Relaxed crystal structures

LiTlZnSe2 (P3m1), relaxed in r2SCAN:
{"group": "P3m1", "cell": {"a": 4.163, "c": 8}, "sites": [["Li", "1a", 0, 0, 0], ["Tl", "1b", "1/3", "2/3", 0.3415], ["Zn", "1c", "2/3", "1/3", 0.7725], ["Se", "1a", 0, 0, 0.6738], ["Se", "1c", "2/3", "1/3", 0.0852]]}

Zn4TeSe3 (P-43m), relaxed in r2SCAN:
{"group": "P-43m", "cell": {"a": 5.782}, "sites": [["Zn", "4e", 0.2591, 0.2591, 0.2591], ["Te", "1a", 0, 0, 0], ["Se", "3c", 0, 0.5, 0.5]]}

NaZn2GaSe4 (I-42m), relaxed in r2SCAN:
{"group": "I-42m", "cell": {"a": 5.998, "c": 10.963}, "sites": [["Na", "2a", 0, 0, 0], ["Zn", "4d", 0, 0.5, 0.25], ["Ga", "2b", 0, 0, 0.5], ["Se", "8i", 0.2259, 0.2259, 0.3671]]}

Li2ZnSe2 (P3m1), relaxed in r2SCAN:
{"group": "P3m1", "cell": {"a": 4.069, "c": 6.665}, "sites": [["Li", "1a", 0, 0, 0], ["Li", "1b", "1/3", "2/3", 0.2969], ["Zn", "1c", "2/3", "1/3", 0.74], ["Se", "1a", 0, 0, 0.6074], ["Se", "1c", "2/3", "1/3", 0.1113]]}

NaLiZnSe2 (P3m1), relaxed in r2SCAN:
{"group": "P3m1", "cell": {"a": 4.138, "c": 7.063}, "sites": [["Li", "1a", 0, 0, 0], ["Na", "1b", "1/3", "2/3", 0.3347], ["Zn", "1c", "2/3", "1/3", 0.7498], ["Se", "1a", 0, 0, 0.6225], ["Se", "1c", "2/3", "1/3", 0.0926]]}

CsLiZnSe2 (I-4m2), relaxed in r2SCAN:
{"group": "I-4m2", "cell": {"a": 4.207, "c": 14.728}, "sites": [["Cs", "2a", 0, 0, 0], ["Li", "2c", 0, 0.5, 0.25], ["Zn", "2d", 0, 0.5, 0.75], ["Se", "4e", 0, 0, 0.345]]}
